Relaxed structures: Al0.625Ga0.375N/Al0.875Ga0.125N on AlN(0001)

Each layer is strained to the substrate's lattice, and an alloy is one quasirandom cell.

A superlattice of the two layers (Al35Ga13N48), relaxed in r2SCAN:
96
Lattice="6.204 0 0 -3.102 5.3728 0 0 0 30.2721" pbc="T T T"
N -0.001 1.748 0.618
N 3.103 1.748 0.618
N -1.551 4.52 0.604
N 1.551 4.519 0.663
Al 1.551 0.899 1.251
Al 4.653 0.907 1.262
Ga -0.007 3.575 1.257
Ga 3.109 3.575 1.257
N 1.551 0.934 3.16
N 4.653 0.938 3.167
N -0.003 3.546 3.197
N 3.105 3.546 3.197
Al 0.001 1.786 3.797
Al 3.101 1.786 3.797
Ga -1.551 4.485 3.828
Ga 1.551 4.484 3.821
N 0.001 1.831 5.69
N 3.101 1.831 5.69
N -1.551 4.443 5.783
N 1.551 4.442 5.779
Ga 1.551 0.907 6.368
Ga 4.653 0.907 6.365
Al 0 3.576 6.369
Al 3.102 3.576 6.369
N 1.551 0.902 8.318
N 4.653 0.902 8.316
N 0 3.575 8.271
N 3.102 3.575 8.271
Al 0 1.793 8.896
Al 3.102 1.793 8.896
Al -1.551 4.475 8.872
Al 1.551 4.476 8.872
N 0 1.754 10.785
N 3.102 1.754 10.785
N -1.551 4.518 10.762
N 1.551 4.519 10.762
Al 1.551 0.902 11.405
Al 4.653 0.901 11.407
Ga 0 3.582 11.412
Ga 3.102 3.582 11.412
N 1.551 0.938 13.309
N 4.653 0.937 13.313
N 0.001 3.546 13.355
N 3.101 3.546 13.355
Al 0.001 1.782 13.953
Al 3.101 1.782 13.953
Ga -1.551 4.491 13.971
Ga 1.551 4.489 13.978
N 0.002 1.785 15.856
N 3.1 1.785 15.856
N -1.551 4.481 15.919
N 1.551 4.479 15.932
Al 1.551 0.9 16.483
Al 4.653 0.905 16.479
Al -0.004 3.572 16.481
Al 3.106 3.572 16.481
N 1.551 0.895 18.382
N 4.653 0.938 18.37
N -0.036 3.557 18.365
N 3.139 3.557 18.365
Al 0.004 1.79 18.985
Al 3.098 1.79 18.985
Al -1.551 4.476 18.985
Ga 1.551 4.473 18.986
N 0.034 1.81 20.874
N 3.068 1.81 20.874
N 1.551 4.438 20.93
N -1.551 4.476 20.889
Al 1.551 0.893 21.494
Ga 4.653 0.902 21.516
Al -0.007 3.578 21.505
Al 3.109 3.578 21.505
N 1.551 0.893 23.389
N -0.002 3.579 23.399
N 3.104 3.579 23.399
N 4.653 0.896 23.462
Al 0.008 1.792 24.008
Al 3.094 1.792 24.008
Al -1.551 4.477 23.999
Al 1.551 4.467 24.009
N 0.006 1.79 25.893
N 3.096 1.79 25.893
N -1.551 4.478 25.89
N 1.551 4.471 25.902
Al 1.551 0.894 26.495
Al 4.653 0.898 26.478
Al -0.003 3.578 26.492
Al 3.105 3.578 26.492
N 1.551 0.896 28.388
N 4.653 0.937 28.364
N -0.035 3.559 28.379
N 3.137 3.559 28.379
Al 0 1.784 28.993
Al 3.102 1.784 28.992
Al -1.551 4.482 28.989
Ga 1.551 4.482 28.994
